Relaxed surfaces of Li3Au4 (R-3)

Miller indices refer to the conventional cell with roughly a = 11.6 Å, c = 5.5 Å. A slab's termination, or an adsorbate's site, needn't be the most stable one. Unless it was free, the lattice is the bulk crystal's, which may come from another functional.

A (41-50) slab (32 Au and 24 Li atoms), relaxed in r2SCAN with the first 28 atoms held:
56
Lattice="5.4239 0 0 -1.808 17.9249 0 0 0 21.105" pbc="T T F"
Au 0.993 10.19 9.328
Au -0.993 12.878 9.34
Au 0 0 9.444
Au 2.712 0 9.444
Li 3.718 2.494 9.425
Li 1.91 5.17 9.395
Li -0.102 7.665 9.377
Au 2.623 15.238 9.431
Au 0.993 2.687 9.456
Au 4.609 5.047 9.547
Li 3.718 10.26 9.51
Li 1.706 12.755 9.492
Li -0.102 15.43 9.462
Au 2.623 7.735 9.56
Au 2.801 3.789 11.545
Li 1.706 1.263 11.595
Au 0.815 6.476 11.558
Au 4.431 8.836 11.649
Li 3.718 14.018 11.643
Li 1.91 16.694 11.613
Li 0.102 3.858 11.728
Li 3.514 6.353 11.71
Li 1.706 9.029 11.68
Au 0 11.523 11.661
Au 2.712 11.523 11.661
Au 0.993 14.211 11.674
Au 4.431 1.333 11.777
Au -0.815 16.57 11.765
Li -0.208 3.994 6.949
Li 1.905 8.857 7.027
Li 3.616 14.028 7.016
Li 0.044 11.535 7.09
Li 1.475 1.2 7.167
Au 4.185 1.509 7.238
Li 2.093 16.733 7.151
Au 2.533 3.806 7.281
Au 0.906 6.375 7.301
Au 3.62 6.413 7.252
Au -0.61 16.42 7.257
Au -0.858 9.062 7.362
Au 2.739 11.49 7.397
Au 0.929 14.04 7.389
Au 2.685 0.033 13.708
Au 0.858 2.462 13.743
Au 2.687 15.408 13.716
Au 4.517 5.148 13.804
Au 2.89 7.717 13.824
Au -1.198 13.028 13.848
Au 1.804 5.111 13.853
Au 1.239 10.014 13.867
Li 3.949 10.323 13.938
Li 1.523 12.715 13.954
Li 3.572 17.913 14.015
Li 3.519 2.667 14.078
Li 0 15.42 14.089
Li 0.208 7.53 14.156

A (41-50) slab (32 Au and 24 Li atoms), relaxed in r2SCAN with the first 28 atoms held:
56
Lattice="5.4239 0 0 -1.808 17.9249 0 0 0 21.105" pbc="T T F"
Li -0.208 3.994 5.699
Li 1.905 8.857 5.777
Li 0.044 11.535 5.84
Li 3.616 14.028 5.766
Li 1.475 1.2 5.917
Li 2.093 16.733 5.901
Au 4.185 1.509 5.988
Au 2.533 3.806 6.031
Au 3.62 6.413 6.002
Au -0.61 16.42 6.007
Au 0.906 6.375 6.051
Au -0.858 9.062 6.112
Au 2.739 11.49 6.147
Au 0.929 14.04 6.139
Li 1.91 5.17 8.145
Li -0.102 7.665 8.127
Au 0.993 10.19 8.078
Au -0.993 12.878 8.09
Au 0 0 8.194
Au 2.712 0 8.194
Li 3.718 2.494 8.175
Au 0.993 2.687 8.206
Li 1.706 12.755 8.242
Au 2.623 15.238 8.181
Li -0.102 15.43 8.212
Au 4.609 5.047 8.297
Au 2.623 7.735 8.31
Li 3.718 10.26 8.26
Li 1.615 1.137 10.296
Au 2.758 3.654 10.291
Au 0.723 6.431 10.293
Li 1.71 8.908 10.346
Li 3.455 13.989 10.313
Li 1.715 16.613 10.304
Li 3.431 6.248 10.404
Au 2.487 11.468 10.437
Au 0.74 14.111 10.386
Li 0.026 3.79 10.492
Au 4.404 8.718 10.506
Au -0.224 11.429 10.48
Au -1.034 16.466 10.538
Au 4.356 1.232 10.565
Au 0.83 2.288 12.48
Au 4.34 5.053 12.533
Au 2.737 7.573 12.549
Au 1.058 9.832 12.532
Au 2.396 15.367 12.462
Au 0.742 17.815 12.461
Au 1.624 4.974 12.569
Au 3.896 12.994 12.552
Li 3.748 10.244 12.696
Li 1.213 12.588 12.704
Li 3.465 2.549 12.834
Li -0.266 15.31 12.845
Li 3.431 17.803 12.796
Li 0.062 7.388 12.937

A (41-50) slab with H added as an adsorbate (64 Au, 1 H and 48 Li atoms), relaxed in r2SCAN with the first 56 atoms held:
113
Lattice="10.8478 0 0 -1.808 17.9249 0 0 0 21.105" pbc="T T F"
Li -0.208 3.994 5.699
Li 5.216 3.994 5.699
Li 1.905 8.857 5.777
Li 7.329 8.857 5.777
Li 0.044 11.535 5.84
Li 5.468 11.535 5.84
Li 3.616 14.028 5.766
Li 9.04 14.028 5.766
Li 1.475 1.2 5.917
Li 6.899 1.2 5.917
Li 2.093 16.733 5.901
Li 7.517 16.733 5.901
Au 4.185 1.509 5.988
Au 9.609 1.509 5.988
Au 2.533 3.806 6.031
Au 7.957 3.806 6.031
Au 3.62 6.413 6.002
Au 9.044 6.413 6.002
Au -0.61 16.42 6.007
Au 4.814 16.42 6.007
Au 0.906 6.375 6.051
Au 6.33 6.375 6.051
Au -0.858 9.062 6.112
Au 4.566 9.062 6.112
Au 2.739 11.49 6.147
Au 8.163 11.49 6.147
Au 0.929 14.04 6.139
Au 6.353 14.04 6.139
Li 1.91 5.17 8.145
Li 7.334 5.17 8.145
Li -0.102 7.665 8.127
Li 5.321 7.665 8.127
Au 0.993 10.19 8.078
Au 6.417 10.19 8.078
Au -0.993 12.878 8.09
Au 4.431 12.878 8.09
Au 0 0 8.194
Au 2.712 0 8.194
Au 5.424 0 8.194
Au 8.136 0 8.194
Li 3.718 2.494 8.175
Li 9.142 2.494 8.175
Au 0.993 2.687 8.206
Au 6.417 2.687 8.206
Li 1.706 12.755 8.242
Li 7.129 12.755 8.242
Au 2.623 15.238 8.181
Au 8.047 15.238 8.181
Li -0.102 15.43 8.212
Li 5.321 15.43 8.212
Au 4.609 5.047 8.297
Au 10.033 5.047 8.297
Au 2.623 7.735 8.31
Au 8.047 7.735 8.31
Li 3.718 10.26 8.26
Li 9.142 10.26 8.26
Li 1.567 1.123 10.297
Li 6.987 1.141 10.302
Au 2.739 3.656 10.279
Au 8.164 3.654 10.285
Au 0.754 6.394 10.293
Au 6.174 6.426 10.285
Li 1.725 8.895 10.339
Li 7.158 8.955 10.339
Li 3.447 13.969 10.317
Li 8.875 13.985 10.307
Li 1.687 16.599 10.299
Li 7.109 16.602 10.293
Li 3.46 6.221 10.411
Li 8.872 6.225 10.401
Au -0.286 11.395 10.439
Au 5.137 11.394 10.449
Au 0.739 14.079 10.357
Au 6.126 14.083 10.368
Li 0.006 3.766 10.49
Li 5.431 3.783 10.485
Au 4.413 8.685 10.517
Au 9.843 8.669 10.49
Au 2.423 11.473 10.451
Au 4.372 16.444 10.533
Au 4.296 1.216 10.561
Au 9.728 1.208 10.565
Au 7.838 11.61 10.642
Au -1.061 16.422 10.557
Au 7.751 15.321 12.403
Au 2.367 15.362 12.439
Au 0.755 2.255 12.494
Au 6.147 2.295 12.499
Au 9.742 5.006 12.536
Au 2.714 7.536 12.528
Au 8.139 7.547 12.522
Au 1.014 9.805 12.503
Au 6.423 9.796 12.536
Au 0.68 17.787 12.46
Au 6.098 17.824 12.451
Au 1.601 4.929 12.581
Au 7.027 4.949 12.569
Au 4.318 4.985 12.555
Au 9.326 12.869 12.591
Au 3.819 12.957 12.568
Li 9.118 10.143 12.684
Li 3.696 10.21 12.689
Li 3.379 2.505 12.836
Li 8.8 2.518 12.831
Li 1.143 12.576 12.808
Li 6.514 12.569 12.763
Li 5.099 15.286 12.847
Li 3.373 17.789 12.791
Li 8.788 17.755 12.787
Li 0.037 7.348 12.934
Li 5.458 7.341 12.933
Li -0.307 15.23 12.897
H -0.512 13.412 13.804

A (41-50) slab with H added as an adsorbate (64 Au, 1 H and 48 Li atoms), relaxed in r2SCAN with the first 56 atoms held:
113
Lattice="10.8478 0 0 -1.808 17.9249 0 0 0 21.105" pbc="T T F"
Li -0.208 3.994 5.699
Li 5.216 3.994 5.699
Li 1.905 8.857 5.777
Li 7.329 8.857 5.777
Li 0.044 11.535 5.84
Li 5.468 11.535 5.84
Li 3.616 14.028 5.766
Li 9.04 14.028 5.766
Li 1.475 1.2 5.917
Li 6.899 1.2 5.917
Li 2.093 16.733 5.901
Li 7.517 16.733 5.901
Au 4.185 1.509 5.988
Au 9.609 1.509 5.988
Au 2.533 3.806 6.031
Au 7.957 3.806 6.031
Au 3.62 6.413 6.002
Au 9.044 6.413 6.002
Au -0.61 16.42 6.007
Au 4.814 16.42 6.007
Au 0.906 6.375 6.051
Au 6.33 6.375 6.051
Au -0.858 9.062 6.112
Au 4.566 9.062 6.112
Au 2.739 11.49 6.147
Au 8.163 11.49 6.147
Au 0.929 14.04 6.139
Au 6.353 14.04 6.139
Li 1.91 5.17 8.145
Li 7.334 5.17 8.145
Li -0.102 7.665 8.127
Li 5.321 7.665 8.127
Au 0.993 10.19 8.078
Au 6.417 10.19 8.078
Au -0.993 12.878 8.09
Au 4.431 12.878 8.09
Au 0 0 8.194
Au 2.712 0 8.194
Au 5.424 0 8.194
Au 8.136 0 8.194
Li 3.718 2.494 8.175
Li 9.142 2.494 8.175
Au 0.993 2.687 8.206
Au 6.417 2.687 8.206
Li 1.706 12.755 8.242
Li 7.129 12.755 8.242
Au 2.623 15.238 8.181
Au 8.047 15.238 8.181
Li -0.102 15.43 8.212
Li 5.321 15.43 8.212
Au 4.609 5.047 8.297
Au 10.033 5.047 8.297
Au 2.623 7.735 8.31
Au 8.047 7.735 8.31
Li 3.718 10.26 8.26
Li 9.142 10.26 8.26
Au 2.756 3.678 10.273
Au 8.164 3.702 10.258
Au 6.185 6.432 10.279
Au 0.758 6.465 10.268
Li 7.179 8.914 10.35
Li 3.496 14.031 10.283
Li 8.92 14.009 10.315
Li 1.796 16.608 10.283
Li 7.228 16.643 10.294
Li 1.597 1.189 10.425
Li 7.013 1.187 10.36
Li 5.445 3.818 10.448
Li 0.031 3.853 10.431
Li 3.472 6.262 10.437
Li 8.9 6.264 10.426
Li 1.758 8.936 10.355
Au 2.568 11.483 10.434
Au 7.991 11.466 10.431
Au 0.79 14.12 10.376
Au 6.218 14.135 10.4
Au 4.467 8.73 10.48
Au 9.87 8.74 10.481
Au -0.144 11.435 10.477
Au 5.284 11.434 10.481
Au -0.948 16.494 10.54
Au 4.473 16.494 10.534
Au 4.318 1.236 10.559
Au 9.761 1.298 10.554
Au 6.251 17.812 12.448
Au 6.024 2.44 12.51
Au 6.594 9.832 12.541
Au 1.158 9.869 12.548
Au 4.01 13.044 12.488
Au 9.413 12.983 12.54
Au 2.488 15.365 12.479
Au 7.933 15.384 12.454
Au 0.91 17.657 12.544
Au 0.501 2.597 12.606
Au 4.407 5.002 12.559
Au 7.115 5.015 12.574
Au 9.827 5.019 12.569
Au 1.709 5.079 12.558
Au 2.842 7.627 12.568
Au 8.278 7.57 12.578
Li 9.271 10.241 12.708
Li 3.857 10.272 12.687
Li 1.321 12.609 12.69
Li 6.74 12.601 12.686
Li 3.24 2.527 12.816
Li 8.643 2.569 12.839
Li 3.562 17.838 12.791
Li 8.955 17.883 12.773
H 1.591 1.14 12.878
Li 0.142 7.408 12.926
Li 5.57 7.38 12.917
Li -0.204 15.267 12.866
Li 5.263 15.334 12.852

A (41-50) slab with H added as an adsorbate (64 Au, 1 H and 48 Li atoms), relaxed in r2SCAN with the first 56 atoms held:
113
Lattice="10.8478 0 0 -1.808 17.9249 0 0 0 21.105" pbc="T T F"
Li -0.208 3.994 5.699
Li 5.216 3.994 5.699
Li 1.905 8.857 5.777
Li 7.329 8.857 5.777
Li 0.044 11.535 5.84
Li 5.468 11.535 5.84
Li 3.616 14.028 5.766
Li 9.04 14.028 5.766
Li 1.475 1.2 5.917
Li 6.899 1.2 5.917
Li 2.093 16.733 5.901
Li 7.517 16.733 5.901
Au 4.185 1.509 5.988
Au 9.609 1.509 5.988
Au 2.533 3.806 6.031
Au 7.957 3.806 6.031
Au 3.62 6.413 6.002
Au 9.044 6.413 6.002
Au -0.61 16.42 6.007
Au 4.814 16.42 6.007
Au 0.906 6.375 6.051
Au 6.33 6.375 6.051
Au -0.858 9.062 6.112
Au 4.566 9.062 6.112
Au 2.739 11.49 6.147
Au 8.163 11.49 6.147
Au 0.929 14.04 6.139
Au 6.353 14.04 6.139
Li 1.91 5.17 8.145
Li 7.334 5.17 8.145
Li -0.102 7.665 8.127
Li 5.321 7.665 8.127
Au 0.993 10.19 8.078
Au 6.417 10.19 8.078
Au -0.993 12.878 8.09
Au 4.431 12.878 8.09
Au 0 0 8.194
Au 2.712 0 8.194
Au 5.424 0 8.194
Au 8.136 0 8.194
Li 3.718 2.494 8.175
Li 9.142 2.494 8.175
Au 0.993 2.687 8.206
Au 6.417 2.687 8.206
Li 1.706 12.755 8.242
Li 7.129 12.755 8.242
Au 2.623 15.238 8.181
Au 8.047 15.238 8.181
Li -0.102 15.43 8.212
Li 5.321 15.43 8.212
Au 4.609 5.047 8.297
Au 10.033 5.047 8.297
Au 2.623 7.735 8.31
Au 8.047 7.735 8.31
Li 3.718 10.26 8.26
Li 9.142 10.26 8.26
Li 1.714 1.202 10.304
Li 7.138 1.203 10.302
Au 2.816 3.691 10.281
Au 8.246 3.7 10.267
Au 0.724 6.507 10.317
Au 6.153 6.487 10.288
Li 3.504 14.004 10.305
Li 8.934 14.067 10.295
Li 1.831 16.691 10.304
Li 7.251 16.698 10.309
Li 3.456 6.295 10.403
Li 8.876 6.31 10.409
Au 4.459 8.817 10.447
Au 9.844 8.831 10.428
Li 1.717 8.934 10.373
Li 7.143 8.96 10.351
Au 0.054 11.493 10.428
Au 5.465 11.504 10.442
Au 8.181 11.464 10.435
Au 0.806 14.217 10.403
Au 6.233 14.215 10.409
Li 5.524 3.846 10.482
Li 0.097 3.865 10.496
Au 4.505 16.557 10.547
Au 4.471 1.306 10.573
Au 9.887 1.32 10.569
Au -0.921 16.574 10.553
Au 2.761 11.3 10.693
Au 2.567 15.424 12.44
Au 7.989 15.421 12.448
Au 8.092 0 12.469
Au 0.942 2.395 12.474
Au 6.366 2.394 12.477
Au 4.495 5.123 12.527
Au 7.208 5.073 12.535
Au 9.924 5.222 12.54
Au 2.918 7.656 12.53
Au -1.266 13.069 12.477
Au 4.177 13.083 12.527
Au 0.865 17.911 12.468
Au 1.778 5.081 12.551
Au 8.321 7.658 12.569
Au 1.245 10.039 12.643
Au 6.76 9.966 12.566
Li 6.903 12.708 12.665
Li 1.484 12.769 12.675
Li 3.574 2.641 12.84
Li 9.014 2.693 12.826
Li 4.066 10.298 12.786
Li 9.457 10.289 12.842
Li 3.55 17.896 12.805
Li 8.969 17.902 12.805
Li 5.653 7.502 12.895
Li -0.106 15.42 12.859
Li 5.329 15.424 12.863
Li 0.233 7.582 13.058
H 0.281 9.475 13.885

A (41-50) slab with S added as an adsorbate (64 Au, 48 Li and 1 S atoms), relaxed in r2SCAN with the first 56 atoms held:
113
Lattice="10.8478 0 0 -1.808 17.9249 0 0 0 21.105" pbc="T T F"
Li -0.208 3.994 5.699
Li 5.216 3.994 5.699
Li 1.905 8.857 5.777
Li 7.329 8.857 5.777
Li 0.044 11.535 5.84
Li 5.468 11.535 5.84
Li 3.616 14.028 5.766
Li 9.04 14.028 5.766
Li 1.475 1.2 5.917
Li 6.899 1.2 5.917
Li 2.093 16.733 5.901
Li 7.517 16.733 5.901
Au 4.185 1.509 5.988
Au 9.609 1.509 5.988
Au 2.533 3.806 6.031
Au 7.957 3.806 6.031
Au 3.62 6.413 6.002
Au 9.044 6.413 6.002
Au -0.61 16.42 6.007
Au 4.814 16.42 6.007
Au 0.906 6.375 6.051
Au 6.33 6.375 6.051
Au -0.858 9.062 6.112
Au 4.566 9.062 6.112
Au 2.739 11.49 6.147
Au 8.163 11.49 6.147
Au 0.929 14.04 6.139
Au 6.353 14.04 6.139
Li 1.91 5.17 8.145
Li 7.334 5.17 8.145
Li -0.102 7.665 8.127
Li 5.321 7.665 8.127
Au 0.993 10.19 8.078
Au 6.417 10.19 8.078
Au -0.993 12.878 8.09
Au 4.431 12.878 8.09
Au 0 0 8.194
Au 2.712 0 8.194
Au 5.424 0 8.194
Au 8.136 0 8.194
Li 3.718 2.494 8.175
Li 9.142 2.494 8.175
Au 0.993 2.687 8.206
Au 6.417 2.687 8.206
Li 1.706 12.755 8.242
Li 7.129 12.755 8.242
Au 2.623 15.238 8.181
Au 8.047 15.238 8.181
Li -0.102 15.43 8.212
Li 5.321 15.43 8.212
Au 4.609 5.047 8.297
Au 10.033 5.047 8.297
Au 2.623 7.735 8.31
Au 8.047 7.735 8.31
Li 3.718 10.26 8.26
Li 9.142 10.26 8.26
Li 1.837 1.212 10.291
Li 7.264 1.216 10.27
Au 2.889 3.703 10.304
Au 8.31 3.708 10.308
Li 3.434 6.343 10.349
Au 6.159 6.513 10.294
Au 0.73 6.558 10.283
Li 7.177 8.986 10.337
Li 3.611 14.126 10.283
Li 1.938 16.728 10.288
Li 7.378 16.724 10.265
Li 8.879 6.336 10.384
Au 4.463 8.826 10.442
Au -0.006 11.525 10.398
Au 5.422 11.514 10.448
Li 9.061 14.046 10.387
Au 0.921 14.188 10.439
Au 6.321 14.227 10.377
Li 0.16 3.898 10.531
Li 5.589 3.876 10.525
Au 9.862 8.877 10.495
Li 1.728 9.073 10.452
Au 8.149 11.523 10.489
Au 2.688 11.573 10.477
Au -0.788 16.58 10.545
Au 4.608 1.362 10.591
Au 10.028 1.359 10.583
Au 4.625 16.608 10.554
Au 8.06 15.443 12.439
Au 2.658 15.501 12.448
Au 6.651 2.311 12.459
Au 1.172 2.354 12.464
Au 1.691 5.102 12.533
Au 7.101 5.067 12.546
Au 9.827 5.24 12.526
Au 4.398 5.345 12.485
Au 2.779 7.732 12.521
Au 8.244 7.67 12.541
Au 6.635 9.963 12.521
Au 4.195 13.143 12.465
Au 1.019 17.916 12.476
Au 6.478 17.864 12.461
Li 3.947 10.359 12.667
Li 6.868 12.722 12.668
Li 5.507 -0.001 12.833
Li 3.815 2.723 12.844
Li 1.563 12.789 12.82
Au 9.487 13.155 12.806
Li -0.02 15.429 12.844
Li -1.719 17.9 12.814
Li 9.247 2.663 12.87
Li 0.158 7.545 12.918
Au 1.311 9.965 12.898
Li 9.282 10.275 12.852
Li 5.41 15.438 12.89
Li 5.599 7.57 12.984
S -0.029 11.586 14.085

A (41-50) slab (64 Au and 48 Li atoms), relaxed in r2SCAN with the first 56 atoms held:
112
Lattice="10.8478 0 0 -1.808 17.9249 0 0 0 21.105" pbc="T T F"
Li -0.208 3.994 5.699
Li 5.216 3.994 5.699
Li 1.905 8.857 5.777
Li 7.329 8.857 5.777
Li 0.044 11.535 5.84
Li 5.468 11.535 5.84
Li 3.616 14.028 5.766
Li 9.04 14.028 5.766
Li 1.475 1.2 5.917
Li 6.899 1.2 5.917
Li 2.093 16.733 5.901
Li 7.517 16.733 5.901
Au 4.185 1.509 5.988
Au 9.609 1.509 5.988
Au 2.533 3.806 6.031
Au 7.957 3.806 6.031
Au 3.62 6.413 6.002
Au 9.044 6.413 6.002
Au -0.61 16.42 6.007
Au 4.814 16.42 6.007
Au 0.906 6.375 6.051
Au 6.33 6.375 6.051
Au -0.858 9.062 6.112
Au 4.566 9.062 6.112
Au 2.739 11.49 6.147
Au 8.163 11.49 6.147
Au 0.929 14.04 6.139
Au 6.353 14.04 6.139
Li 1.91 5.17 8.145
Li 7.334 5.17 8.145
Li -0.102 7.665 8.127
Li 5.321 7.665 8.127
Au 0.993 10.19 8.078
Au 6.417 10.19 8.078
Au -0.993 12.878 8.09
Au 4.431 12.878 8.09
Au 0 0 8.194
Au 2.712 0 8.194
Au 5.424 0 8.194
Au 8.136 0 8.194
Li 3.718 2.494 8.175
Li 9.142 2.494 8.175
Au 0.993 2.687 8.206
Au 6.417 2.687 8.206
Li 1.706 12.755 8.242
Li 7.129 12.755 8.242
Au 2.623 15.238 8.181
Au 8.047 15.238 8.181
Li -0.102 15.43 8.212
Li 5.321 15.43 8.212
Au 4.609 5.047 8.297
Au 10.033 5.047 8.297
Au 2.623 7.735 8.31
Au 8.047 7.735 8.31
Li 3.718 10.26 8.26
Li 9.142 10.26 8.26
Li 1.714 1.176 10.291
Li 7.137 1.177 10.291
Au 2.813 3.687 10.289
Au 8.237 3.688 10.289
Au 0.742 6.473 10.285
Au 6.166 6.473 10.284
Li 8.961 14.049 10.306
Li 3.536 14.051 10.306
Li 1.83 16.676 10.296
Li 7.253 16.675 10.295
Li 3.451 6.296 10.401
Li 8.875 6.297 10.401
Li 1.752 8.953 10.352
Li 7.176 8.952 10.352
Au 2.608 11.506 10.436
Au 8.032 11.504 10.435
Au 0.83 14.171 10.395
Au 6.252 14.171 10.397
Li 0.085 3.837 10.513
Li 5.509 3.837 10.513
Au 4.452 8.779 10.481
Au 9.876 8.779 10.48
Au -0.102 11.48 10.477
Au 5.322 11.479 10.475
Au -0.916 16.527 10.546
Au 4.508 16.527 10.547
Au 4.466 1.298 10.572
Au 9.889 1.297 10.572
Au 0.989 2.323 12.47
Au 6.411 2.324 12.471
Au 4.403 5.164 12.53
Au 9.827 5.162 12.53
Au 1.181 9.912 12.548
Au 6.607 9.912 12.549
Au 4.022 13.061 12.532
Au 9.445 13.059 12.534
Au 2.515 15.433 12.462
Au 7.94 15.432 12.46
Au 0.87 17.867 12.472
Au 6.293 17.869 12.471
Au 1.689 5.041 12.555
Au 7.112 5.042 12.555
Au 2.828 7.642 12.564
Au 8.254 7.642 12.564
Li 3.874 10.309 12.703
Li 9.298 10.307 12.703
Li 1.339 12.656 12.692
Li 6.762 12.655 12.693
Li 3.615 2.629 12.838
Li 9.038 2.627 12.838
Li 3.552 17.866 12.807
Li 8.975 17.866 12.805
Li 0.159 7.473 12.933
Li 5.583 7.475 12.932
Li -0.151 15.373 12.857
Li 5.275 15.374 12.859
